Relaxed surfaces of Hf2MoIn (Fm-3m)

Miller indices refer to the conventional cell with roughly a = 6.8 Å. A slab's termination, or an adsorbate's site, needn't be the most stable one. Unless it was free, the lattice is the bulk crystal's, which may come from another functional.

A (110) slab (8 Hf, 4 In and 4 Mo atoms), relaxed in r2SCAN:
16
Lattice="4.812 0 0 0 6.8053 0 0 0 22.2181" pbc="T T F"
In 0 3.403 7.264
Mo 0 0 7.637
Hf 2.406 1.626 7.597
Hf 2.406 5.179 7.597
Hf 0 1.675 9.811
Hf 0 5.131 9.811
Mo 2.406 3.403 9.856
In 2.406 0 10.079
In 0 3.403 12.139
Mo 0 0 12.362
Hf 2.406 1.728 12.407
Hf 2.406 5.077 12.407
Hf 0 1.776 14.621
Mo 2.406 3.403 14.581
Hf 0 5.029 14.621
In 2.406 0 14.954

A (110) slab with H added as an adsorbate (1 H, 16 Hf, 8 In and 8 Mo atoms), relaxed in r2SCAN with the first 16 atoms held:
33
Lattice="4.812 6.8053 0 -4.812 6.8053 0 0 0 22.2181" pbc="T T F"
In 0 3.403 6.014
In 0 10.208 6.014
Hf -2.406 5.179 6.347
Hf 2.406 5.179 6.347
Hf -2.406 8.431 6.347
Hf 2.406 8.431 6.347
Mo 0 0 6.387
Mo 0 6.805 6.387
Hf 0 1.675 8.561
Mo -2.406 3.403 8.606
Mo 2.406 3.403 8.606
Hf 0 5.131 8.561
Hf 0 8.48 8.561
Hf 0 11.936 8.561
In -2.406 6.805 8.829
In 2.406 6.805 8.829
In 0.006 3.403 10.902
In 0.042 10.208 10.911
Mo 0.005 0.007 11.104
Hf -2.396 5.09 11.142
Mo 0.005 6.799 11.104
Hf 2.416 8.52 11.142
Hf 2.426 5.068 11.15
Hf -2.386 8.543 11.15
Mo -2.355 10.208 13.333
Mo 2.386 10.208 13.301
Hf 0.004 1.782 13.399
Hf 0.004 5.023 13.399
Hf 0.002 8.557 13.368
Hf 0.002 11.859 13.368
In -2.408 6.806 13.692
In 2.404 6.805 13.692
H -0.857 3.403 14.435

A (110) slab with H added as an adsorbate (1 H, 16 Hf, 8 In and 8 Mo atoms), relaxed in r2SCAN with the first 16 atoms held:
33
Lattice="4.812 6.8053 0 -4.812 6.8053 0 0 0 22.2181" pbc="T T F"
In 0 3.403 6.014
In 0 10.208 6.014
Hf -2.406 5.179 6.347
Hf 2.406 5.179 6.347
Hf -2.406 8.431 6.347
Hf 2.406 8.431 6.347
Mo 0 0 6.387
Mo 0 6.805 6.387
Hf 0 1.675 8.561
Mo -2.406 3.403 8.606
Mo 2.406 3.403 8.606
Hf 0 5.131 8.561
Hf 0 8.48 8.561
Hf 0 11.936 8.561
In -2.406 6.805 8.829
In 2.406 6.805 8.829
In 0 3.403 10.892
In 0 10.208 10.893
Mo 0 6.81 11.094
Mo 0 13.606 11.094
Hf -2.41 5.075 11.154
Hf 2.41 5.075 11.154
Hf -2.402 8.536 11.153
Hf 2.402 8.536 11.153
Mo -2.369 10.208 13.342
Mo 2.369 10.208 13.342
Hf 0 1.737 13.359
Hf 0 5.07 13.359
Hf 0 8.589 13.369
Hf 0 11.826 13.369
In -2.407 6.805 13.708
In 2.407 6.805 13.708
H 0 3.404 14.526

A (110) slab with N added as an adsorbate (16 Hf, 8 In, 8 Mo and 1 N atoms), relaxed in r2SCAN with the first 16 atoms held:
33
Lattice="4.812 6.8053 0 -4.812 6.8053 0 0 0 22.2181" pbc="T T F"
In 0 3.403 6.014
In 0 10.208 6.014
Hf -2.406 5.179 6.347
Hf 2.406 5.179 6.347
Hf -2.406 8.431 6.347
Hf 2.406 8.431 6.347
Mo 0 0 6.387
Mo 0 6.805 6.387
Hf 0 1.675 8.561
Mo -2.406 3.403 8.606
Mo 2.406 3.403 8.606
Hf 0 5.131 8.561
Hf 0 8.48 8.561
Hf 0 11.936 8.561
In -2.406 6.805 8.829
In 2.406 6.805 8.829
In -0.001 3.403 10.893
In 0.054 10.208 10.939
Mo -0.004 0.019 11.076
Hf 2.437 5.062 11.133
Mo -0.004 6.787 11.076
Hf -2.375 8.549 11.133
Hf -2.408 5.11 11.167
Hf 2.404 8.501 11.167
Mo -2.243 10.208 13.307
Mo 2.264 10.208 13.342
Hf 0.007 8.539 13.384
Hf 0.007 11.877 13.384
Hf 0.04 1.756 13.455
Hf 0.04 5.049 13.455
In -2.375 6.816 13.683
In 2.437 6.794 13.683
N -0.782 3.403 14.26

A (110) slab with N added as an adsorbate (16 Hf, 8 In, 8 Mo and 1 N atoms), relaxed in r2SCAN with the first 16 atoms held:
33
Lattice="4.812 6.8053 0 -4.812 6.8053 0 0 0 22.2181" pbc="T T F"
In 0 3.403 6.014
In 0 10.208 6.014
Hf -2.406 5.179 6.347
Hf 2.406 5.179 6.347
Hf -2.406 8.431 6.347
Hf 2.406 8.431 6.347
Mo 0 0 6.387
Mo 0 6.805 6.387
Hf 0 1.675 8.561
Mo -2.406 3.403 8.606
Mo 2.406 3.403 8.606
Hf 0 5.131 8.561
Hf 0 8.48 8.561
Hf 0 11.936 8.561
In -2.406 6.805 8.829
In 2.406 6.805 8.829
In 0 3.403 10.929
In 0 10.208 10.918
Mo 0 6.87 11.047
Mo 0 13.546 11.047
Hf -2.395 5.086 11.16
Hf 2.395 5.086 11.16
Hf -2.417 8.525 11.16
Hf 2.417 8.525 11.16
Mo -2.299 3.403 13.322
Mo 2.299 3.403 13.322
Hf 0 1.535 13.411
Hf 0 5.271 13.41
Hf 0 8.667 13.436
Hf 0 11.749 13.436
In -2.406 6.805 13.728
In 2.406 6.805 13.728
N 0 3.403 14.074
